Relaxed structures from a DFT study of atomic Cl adsorbed on Si-terminated C54-TiSi2(111) precovered with 18.4 Si per nm²

They can include metastable forms and reference structures, such as a clean host or a free molecule. Learned potentials proposed many of the starting structures, and made any amorphous part.

A slab (ClSi73Ti24), relaxed in rev-vdW-DF2 with the first 30 atoms held:
98
Lattice="11.8869 0 0 -3.2621 11.4608 0 0 0 25" pbc="T T F"
Si 0.07 2.651 6
Si 6.014 2.651 6
Si 2.945 6.471 6
Si 8.889 6.471 6
Si -0.123 10.292 6
Si 5.82 10.292 6
Si 3.042 1.896 6.934
Si 8.986 1.896 6.934
Si -0.026 5.716 6.934
Si 5.917 5.716 6.934
Si 2.849 9.536 6.934
Si 8.792 9.536 6.934
Ti 5.072 0.384 7.256
Ti 11.016 0.384 7.256
Ti 2.004 4.204 7.256
Ti 7.947 4.204 7.256
Ti -1.065 8.024 7.256
Ti 4.879 8.024 7.256
Ti -0.968 3.448 8.19
Ti 4.975 3.448 8.19
Ti 1.907 7.269 8.19
Ti 7.85 7.269 8.19
Ti -1.162 11.089 8.19
Ti 4.782 11.089 8.19
Si 1.062 1.936 8.512
Si 7.005 1.936 8.512
Si 3.937 5.757 8.512
Si 9.88 5.757 8.512
Si 0.868 9.577 8.512
Si 6.812 9.577 8.512
Si 4.006 1.224 9.398
Si 9.969 1.204 9.428
Si 0.906 5.007 9.444
Si 6.883 5.008 9.44
Si -2.136 8.844 9.423
Si 3.828 8.826 9.406
Si 2.695 11.078 9.596
Si 8.858 3.447 9.738
Si 2.91 3.474 9.746
Si -0.175 7.258 9.674
Si 8.664 11.095 9.726
Si 5.791 7.27 9.752
Si 2.898 6.469 10.636
Si 8.793 6.491 10.62
Si -0.259 10.308 10.625
Si 5.755 10.323 10.645
Si 5.908 2.639 10.706
Si -0.027 2.709 10.711
Ti 1.787 8.778 10.907
Ti 7.978 1.131 11.028
Ti 2.025 1.18 10.988
Ti 7.75 8.797 10.985
Ti -1.066 5.024 11.13
Ti 4.923 4.98 11.055
Ti 4.936 0.343 11.755
Ti -1.155 8.059 11.923
Si 3.659 10.311 11.941
Ti 10.903 0.378 12.019
Ti 7.823 4.127 12.003
Ti 1.84 4.189 12.014
Si 0.912 6.55 12.057
Ti 4.691 8.017 12.057
Si 9.877 2.717 12.195
Si 6.904 6.619 12.248
Si -2.232 10.357 12.181
Si 3.963 2.715 12.278
Si 0.739 9.771 12.992
Si 0.965 1.893 13.106
Si 3.637 5.772 13.106
Si 6.615 9.637 13.087
Si 6.682 1.553 13.154
Si 9.444 5.858 13.224
Si 2.422 8.089 13.327
Si 2.978 0.599 13.357
Si 8.694 8.222 13.35
Si 8.791 0.409 13.527
Si 5.793 4.833 13.527
Si -0.178 5.16 13.755
Si 2.282 11.117 14.334
Si 4.366 9.851 14.376
Si 8.692 11.15 14.524
Si 10.503 1.671 14.642
Si 8.919 3.542 14.578
Si -0.718 8.595 14.586
Si 4.201 2.629 14.736
Si 6.66 6.741 14.738
Si 6.606 3.086 14.876
Si 0.726 3.346 14.886
Si 0.958 6.981 14.875
Si 4.435 7.539 14.941
Si 2.806 4.494 14.999
Si 7.656 9.064 15.335
Si -0.937 10.908 15.285
Si 8.75 5.715 15.55
Si 4.258 0.649 16.172
Si 9.568 7.83 16.163
Si 2.748 6.444 16.364
Cl -1.731 8.237 18.125

A slab (ClSi73Ti24), relaxed in rev-vdW-DF2 with the first 30 atoms held:
98
Lattice="11.8869 0 0 -3.2621 11.4608 0 0 0 25" pbc="T T F"
Si 0.07 2.651 6
Si 6.014 2.651 6
Si 2.945 6.471 6
Si 8.889 6.471 6
Si -0.123 10.292 6
Si 5.82 10.292 6
Si 3.042 1.896 6.934
Si 8.986 1.896 6.934
Si -0.026 5.716 6.934
Si 5.917 5.716 6.934
Si 2.849 9.536 6.934
Si 8.792 9.536 6.934
Ti 5.072 0.384 7.256
Ti 11.016 0.384 7.256
Ti 2.004 4.204 7.256
Ti 7.947 4.204 7.256
Ti -1.065 8.024 7.256
Ti 4.879 8.024 7.256
Ti -0.968 3.448 8.19
Ti 4.975 3.448 8.19
Ti 1.907 7.269 8.19
Ti 7.85 7.269 8.19
Ti -1.162 11.089 8.19
Ti 4.782 11.089 8.19
Si 1.062 1.936 8.512
Si 7.005 1.936 8.512
Si 3.937 5.757 8.512
Si 9.88 5.757 8.512
Si 0.868 9.577 8.512
Si 6.812 9.577 8.512
Si 4.001 1.222 9.403
Si 9.986 1.208 9.415
Si 0.94 5.012 9.439
Si 6.873 5.02 9.437
Si -2.141 8.835 9.44
Si 3.799 8.854 9.413
Si 2.706 11.103 9.63
Si 2.909 3.469 9.727
Si 8.851 3.458 9.743
Si -0.165 7.265 9.662
Si 8.687 11.075 9.698
Si 5.784 7.31 9.782
Si 8.791 6.501 10.609
Si 2.913 6.553 10.582
Si 5.914 2.646 10.666
Si -0.059 2.662 10.691
Si -0.228 10.316 10.684
Si 5.761 10.315 10.663
Ti 2.032 1.178 11.019
Ti 8.023 1.154 10.994
Ti -1.061 5.008 11.041
Ti 4.895 4.989 11.035
Ti 1.797 8.835 11.039
Ti 7.757 8.798 11.113
Ti 4.967 0.383 11.8
Ti 10.929 0.346 11.88
Ti -1.156 8.007 11.894
Ti 1.785 4.127 11.974
Ti 7.727 4.116 12.02
Si 3.704 10.366 12.009
Si 0.939 6.538 12.053
Si -2.223 10.309 12.148
Si 3.967 2.759 12.182
Si 9.925 2.767 12.247
Si 6.832 6.548 12.237
Ti 4.719 8.059 12.154
Si 3.449 5.791 12.98
Si 6.811 1.661 13.071
Si 9.451 5.741 13.07
Si 0.835 1.774 13.155
Si 6.813 9.771 13.342
Si 0.806 9.92 13.301
Si 8.693 7.97 13.417
Si 8.987 0.662 13.52
Si 3.011 0.768 13.463
Si 2.373 8.022 13.488
Si 5.488 4.624 13.562
Si -0.224 5.078 13.627
Si 4.548 10.1 14.394
Si -2.877 11.184 14.384
Si 2.455 11.326 14.398
Si 6.056 6.697 14.554
Si -0.936 8.621 14.556
Si 10.142 2.516 14.694
Si 4.091 2.631 14.666
Si 0.67 6.939 14.828
Si 6.779 3.136 14.856
Si 0.606 3.296 14.883
Si 8.752 4.433 14.92
Si 2.715 4.515 14.93
Si 4.158 7.91 15.154
Si -0.639 10.882 15.402
Si 7.314 10.196 15.723
Si 8.827 8.347 15.75
Si 7.818 6.274 16.09
Si 5.531 1.524 16.22
Si 2.495 6.444 16.341
Cl 7.029 5.75 17.958

A slab (ClSi73Ti24), relaxed in rev-vdW-DF2 with the first 30 atoms held:
98
Lattice="11.8869 0 0 -3.2621 11.4608 0 0 0 25" pbc="T T F"
Si 0.07 2.651 6
Si 6.014 2.651 6
Si 2.945 6.471 6
Si 8.889 6.471 6
Si -0.123 10.292 6
Si 5.82 10.292 6
Si 3.042 1.896 6.934
Si 8.986 1.896 6.934
Si -0.026 5.716 6.934
Si 5.917 5.716 6.934
Si 2.849 9.536 6.934
Si 8.792 9.536 6.934
Ti 5.072 0.384 7.256
Ti 11.016 0.384 7.256
Ti 2.004 4.204 7.256
Ti 7.947 4.204 7.256
Ti -1.065 8.024 7.256
Ti 4.879 8.024 7.256
Ti -0.968 3.448 8.19
Ti 4.975 3.448 8.19
Ti 1.907 7.269 8.19
Ti 7.85 7.269 8.19
Ti -1.162 11.089 8.19
Ti 4.782 11.089 8.19
Si 1.062 1.936 8.512
Si 7.005 1.936 8.512
Si 3.937 5.757 8.512
Si 9.88 5.757 8.512
Si 0.868 9.577 8.512
Si 6.812 9.577 8.512
Si 4.018 1.23 9.407
Si 9.977 1.203 9.428
Si 0.909 4.997 9.443
Si -2.137 8.833 9.428
Si 3.832 8.824 9.41
Si 6.884 5.003 9.458
Si 2.693 11.077 9.603
Si -0.172 7.256 9.666
Si 8.678 11.085 9.711
Si 2.915 3.478 9.752
Si 8.866 3.451 9.764
Si 5.804 7.27 9.774
Si 2.894 6.482 10.616
Si -0.254 10.319 10.592
Si 5.753 10.311 10.637
Si 5.887 2.644 10.741
Si -0.076 2.685 10.743
Si 8.792 6.474 10.66
Ti 1.789 8.782 10.897
Ti 7.995 1.136 11.025
Ti 2.018 1.199 10.976
Ti 7.775 8.79 11.037
Ti -1.061 5.019 11.116
Ti 4.914 5.003 11.075
Ti 4.937 0.347 11.785
Ti 10.904 0.339 11.938
Ti -1.143 8.085 11.898
Si 3.662 10.322 11.936
Ti 7.77 4.141 12.026
Ti 1.816 4.183 12.009
Si 0.901 6.552 12.043
Ti 4.675 8.035 12.054
Si -2.207 10.387 12.177
Si 3.948 2.727 12.347
Si 9.885 2.735 12.313
Si 6.918 6.673 12.312
Si 0.72 9.729 12.979
Si 6.727 1.582 13.139
Si 0.906 1.877 13.083
Si 3.563 5.796 13.09
Si 6.655 9.641 13.133
Si 2.877 0.473 13.232
Si 9.46 5.725 13.252
Si 2.403 8.079 13.341
Si 8.759 8.119 13.448
Si 8.854 0.522 13.531
Si 5.76 4.992 13.557
Si -0.187 5.174 13.763
Si 2.318 11.097 14.252
Si 4.429 9.926 14.366
Si 8.461 11.441 14.544
Si -0.842 8.666 14.624
Si 10.243 2.136 14.72
Si 6.715 3.205 14.744
Si 4.321 2.835 14.784
Si 0.747 3.352 14.853
Si 0.847 7.043 14.869
Si 2.787 4.579 15.045
Si 6.51 6.764 15.025
Si 4.336 7.66 14.997
Si 8.819 4.197 15.115
Si 7.546 9.263 15.327
Si -1.156 10.997 15.261
Si 4.106 0.684 15.813
Si 9.12 7.546 15.836
Si 2.636 6.543 16.379
Si 7.866 5.734 16.723
Cl 4.806 0.694 17.789

A slab (ClSi73Ti24), relaxed in rev-vdW-DF2 with the first 30 atoms held:
98
Lattice="11.8869 0 0 -3.2621 11.4608 0 0 0 25" pbc="T T F"
Si 0.07 2.651 6
Si 6.014 2.651 6
Si 2.945 6.471 6
Si 8.889 6.471 6
Si -0.123 10.292 6
Si 5.82 10.292 6
Si 3.042 1.896 6.934
Si 8.986 1.896 6.934
Si -0.026 5.716 6.934
Si 5.917 5.716 6.934
Si 2.849 9.536 6.934
Si 8.792 9.536 6.934
Ti 5.072 0.384 7.256
Ti 11.016 0.384 7.256
Ti 2.004 4.204 7.256
Ti 7.947 4.204 7.256
Ti -1.065 8.024 7.256
Ti 4.879 8.024 7.256
Ti -0.968 3.448 8.19
Ti 4.975 3.448 8.19
Ti 1.907 7.269 8.19
Ti 7.85 7.269 8.19
Ti -1.162 11.089 8.19
Ti 4.782 11.089 8.19
Si 1.062 1.936 8.512
Si 7.005 1.936 8.512
Si 3.937 5.757 8.512
Si 9.88 5.757 8.512
Si 0.868 9.577 8.512
Si 6.812 9.577 8.512
Si 4.021 1.228 9.404
Si 9.977 1.202 9.429
Si 0.904 5.005 9.433
Si -2.138 8.835 9.437
Si 3.826 8.829 9.412
Si 6.883 5.003 9.465
Si 2.698 11.08 9.606
Si 2.915 3.475 9.747
Si -0.175 7.265 9.668
Si 8.678 11.08 9.716
Si 8.867 3.451 9.765
Si 5.805 7.275 9.778
Si 2.913 6.495 10.579
Si -0.247 10.313 10.63
Si 5.746 10.315 10.642
Si 5.885 2.646 10.727
Si -0.075 2.682 10.734
Si 8.785 6.475 10.667
Ti 1.794 8.778 10.939
Ti 7.996 1.143 11.025
Ti 2.024 1.199 10.968
Ti 7.771 8.79 11.044
Ti -1.064 5.019 11.099
Ti 4.905 5.01 11.089
Ti 4.939 0.355 11.769
Ti 10.909 0.345 11.937
Ti -1.14 8.074 11.924
Ti 7.765 4.143 12.024
Ti 1.813 4.169 11.984
Si 0.931 6.526 11.975
Si 3.662 10.332 11.96
Ti 4.674 8.037 12.058
Si -2.223 10.376 12.197
Si 9.894 2.749 12.31
Si 6.911 6.666 12.341
Si 3.973 2.735 12.354
Si 0.75 9.754 13.04
Si 6.721 1.582 13.13
Si 0.921 1.872 13.082
Si 3.511 5.773 13.1
Si 6.634 9.658 13.135
Si 9.47 5.717 13.236
Si 2.917 0.517 13.26
Si 2.397 8.035 13.368
Si 8.872 0.55 13.536
Si 8.734 8.1 13.46
Si 5.713 4.976 13.571
Si -0.16 5.235 13.755
Si 2.249 11.18 14.347
Si 4.375 10.03 14.375
Si 11.779 0.006 14.546
Si -0.879 8.751 14.647
Si 10.268 2.175 14.714
Si 6.727 3.213 14.732
Si 4.367 2.684 14.829
Si 0.763 3.387 14.822
Si 0.788 7.119 14.899
Si 2.884 4.48 15.035
Si 6.528 6.743 14.997
Si 4.433 7.787 15.006
Si 8.828 4.221 15.112
Si 7.543 9.352 15.319
Si -1.1 11.081 15.283
Si 9.083 7.651 15.871
Si 4.202 0.676 16.175
Si 2.707 6.548 16.16
Si 7.887 5.768 16.716
Cl 2.706 6.609 18.246
